Relaxed structures: La4Rh

In La4Rh, one La atom in 24 was replaced by Ca or Sr. All runs used one cell of 30 atoms, in which the atoms and the lattice relaxed.

La4Rh (I41/amd), relaxed in r2SCAN:
{"group": "I4_1/amd", "origin": 2, "cell": {"a": 8.879, "c": 8.794}, "sites": [["La", "16h", 0, 0.0462, 0.2105], ["Rh", "4a", 0, 0.25, 0.875]]}

La4Rh (I41/amd), relaxed in PBEsol:
{"group": "I4_1/amd", "origin": 2, "cell": {"a": 8.707, "c": 8.575}, "sites": [["La", "16h", 0, 0.0498, 0.2104], ["Rh", "4a", 0, 0.25, 0.875]]}

La4Rh (I41/amd), relaxed in HSE06:
{"group": "I4_1/amd", "origin": 2, "cell": {"a": 8.901, "c": 8.921}, "sites": [["La", "16h", 0, 0.0452, 0.207], ["Rh", "4a", 0, 0.25, 0.875]]}

Ca substituting for La in La4Rh (I41/amd), 1 in 24, relaxed in r2SCAN:
30
Lattice="0 8.9094 0.0159 8.8811 0 0 -4.4405 -4.478 -13.1758" pbc="T T T"
La -1.814 4.462 -12.445
La 1.814 4.462 -12.445
La -1.831 0.004 -11.688
La 1.831 0.004 -11.688
Rh 4.441 -0.001 -10.961
La 4.441 -2.649 -10.22
La 4.441 2.646 -10.213
La 0 -2.644 -9.525
La 0 2.64 -9.526
Rh 0 -0.004 -8.807
La -2.623 0.009 -8.01
La 2.623 0.009 -8.01
La 2.628 4.432 -7.304
La 6.253 4.432 -7.304
Rh 0 4.441 -6.574
La 0 -1.841 -5.843
La 0 1.81 -5.819
La 4.441 7.062 -5.153
La 4.441 1.791 -5.102
Rh 4.441 4.452 -4.347
La 1.81 4.437 -3.597
La 7.071 4.437 -3.597
La 1.81 -0.042 -2.971
La 7.071 -0.042 -2.971
Rh 4.441 -0.134 -2.308
Ca 4.441 2.631 -1.469
La 4.441 6.291 -1.457
La 0 2.639 -0.742
La 0 6.272 -0.718
Rh 0 0.022 -0.007

Ca substituting for La in La4Rh (I41/amd), 1 in 24, relaxed in PBEsol:
30
Lattice="0 8.7529 0.0124 8.7065 0 0 -4.3533 -4.3948 -12.8192" pbc="T T T"
La -1.748 4.377 -12.116
La 1.748 4.377 -12.116
La -1.766 0.005 -11.387
La 1.766 0.005 -11.387
Rh 4.353 0.004 -10.611
La 4.353 -2.633 -9.943
La 4.353 2.636 -9.934
La 0 -2.634 -9.28
La 0 2.633 -9.268
Rh 0 -0.005 -8.618
La -2.595 0.011 -7.797
La 2.595 0.011 -7.797
La 2.608 4.357 -7.105
La 6.099 4.357 -7.105
Rh 0 4.364 -6.379
La 0 -1.772 -5.699
La 0 1.749 -5.666
La 4.353 1.742 -4.974
La 4.353 6.969 -5.011
Rh 4.353 4.377 -4.217
La 1.74 4.367 -3.501
La 6.967 4.367 -3.501
La 1.732 -0.036 -2.887
La 6.974 -0.036 -2.887
Rh 4.353 -0.119 -2.26
Ca 4.353 2.602 -1.431
La 4.353 6.156 -1.402
La 0 2.627 -0.709
La 0 6.129 -0.696
Rh 0 0.015 -0.013

Ca substituting for La in La4Rh (I41/amd), 1 in 24, relaxed in HSE06:
30
Lattice="0 8.9154 0.0174 8.8981 0 0 -4.4491 -4.4827 -13.3901" pbc="T T T"
La -1.824 4.46 -12.666
La 1.824 4.46 -12.666
La -1.839 0.002 -11.851
La 1.839 0.002 -11.851
Rh 4.449 0 -11.168
La 4.449 -2.64 -10.424
La 4.449 2.636 -10.41
La 0 -2.638 -9.645
La 0 2.628 -9.64
Rh 0 -0.006 -8.931
La -2.62 0.006 -8.182
La 2.62 0.006 -8.182
La 2.626 4.437 -7.394
La 6.272 4.437 -7.394
Rh 0 4.441 -6.67
La 0 -1.852 -5.966
La 0 1.816 -5.941
La 4.449 1.803 -5.152
La 4.449 7.068 -5.209
Rh 4.449 4.459 -4.441
La 1.822 4.435 -3.693
La 7.076 4.435 -3.693
La 1.828 -0.045 -2.98
La 7.07 -0.045 -2.98
Rh 4.449 -0.13 -2.345
Ca 4.449 2.633 -1.492
La 4.449 6.296 -1.518
La 0 2.634 -0.726
La 0 6.286 -0.7
Rh 0 0.02 0.001

Sr substituting for La in La4Rh (I41/amd), 1 in 24, relaxed in r2SCAN:
30
Lattice="0 8.9547 0.0165 8.8777 0 0 -4.4389 -4.5015 -13.2327" pbc="T T T"
La -1.827 4.415 -12.484
La 1.827 4.415 -12.484
La -1.842 0.054 -11.703
La 1.842 0.054 -11.703
Rh 4.439 0.002 -10.97
La 4.439 -2.646 -10.264
La 4.439 2.671 -10.246
La 0 -2.646 -9.593
La 0 2.659 -9.53
Rh 0 -0.005 -8.845
La -2.619 0.019 -8.041
La 2.619 0.019 -8.041
La 2.626 4.464 -7.348
La 6.252 4.464 -7.348
Rh 0 4.458 -6.589
La 0 -1.85 -5.903
La 0 1.823 -5.834
La 4.439 7.112 -5.191
La 4.439 1.821 -5.137
Rh 4.439 4.497 -4.422
La 1.805 4.483 -3.649
La 7.073 4.483 -3.649
La 1.8 -0.079 -2.989
La 7.078 -0.079 -2.989
Rh 4.439 -0.163 -2.339
La 4.439 6.33 -1.492
Sr 4.439 2.661 -1.403
La 0 2.627 -0.732
La 0 6.275 -0.706
Rh 0 -0.003 -0.016

Sr substituting for La in La4Rh (I41/amd), 1 in 24, relaxed in PBEsol:
30
Lattice="0 8.7861 0.0131 8.7049 0 0 -4.3525 -4.4124 -12.8734" pbc="T T T"
La -1.758 4.3 -12.152
La 1.758 4.3 -12.152
La -1.775 0.08 -11.404
La 1.775 0.08 -11.404
Rh 4.352 0.006 -10.629
La 4.352 -2.627 -9.984
La 4.352 2.662 -9.965
La 0 -2.63 -9.356
La 0 2.655 -9.261
Rh 0 -0.004 -8.656
La -2.592 0.033 -7.829
La 2.592 0.033 -7.829
La 2.605 4.376 -7.143
La 6.1 4.376 -7.143
Rh 0 4.376 -6.397
La 0 -1.777 -5.767
La 0 1.758 -5.671
La 4.352 7.012 -5.057
La 4.352 1.768 -4.995
Rh 4.352 4.419 -4.28
La 1.735 4.414 -3.545
La 6.97 4.414 -3.545
La 1.721 -0.087 -2.901
La 6.984 -0.087 -2.901
Rh 4.352 -0.146 -2.314
Sr 4.352 2.615 -1.351
La 4.352 6.18 -1.45
La 0 2.607 -0.707
La 0 6.122 -0.679
Rh 0 8.782 0.004

Sr substituting for La in La4Rh (I41/amd), 1 in 24, relaxed in HSE06:
30
Lattice="0 8.9587 0.0136 8.8933 0 0 -4.4467 -4.4988 -13.4386" pbc="T T T"
La -1.835 4.426 -12.701
La 1.835 4.426 -12.701
La -1.848 0.045 -11.861
La 1.848 0.045 -11.861
Rh 4.447 0.005 -11.177
La 4.447 -2.639 -10.462
La 4.447 2.658 -10.441
La 0 -2.638 -9.699
La 0 2.646 -9.649
Rh 0 -0.005 -8.96
La -2.617 0.016 -8.209
La 2.617 0.016 -8.209
La 2.625 4.47 -7.439
La 6.268 4.47 -7.439
Rh 0 4.465 -6.69
La 0 -1.855 -6.015
La 0 1.836 -5.959
La 4.447 1.833 -5.189
La 4.447 7.118 -5.242
Rh 4.447 4.503 -4.512
La 1.817 4.487 -3.746
La 7.076 4.487 -3.746
La 1.819 -0.074 -2.995
La 7.074 -0.074 -2.995
Rh 4.447 -0.151 -2.356
La 4.447 6.332 -1.548
Sr 4.447 2.666 -1.44
La 0 2.627 -0.716
La 0 6.291 -0.695
Rh 0 -0.003 -0.012
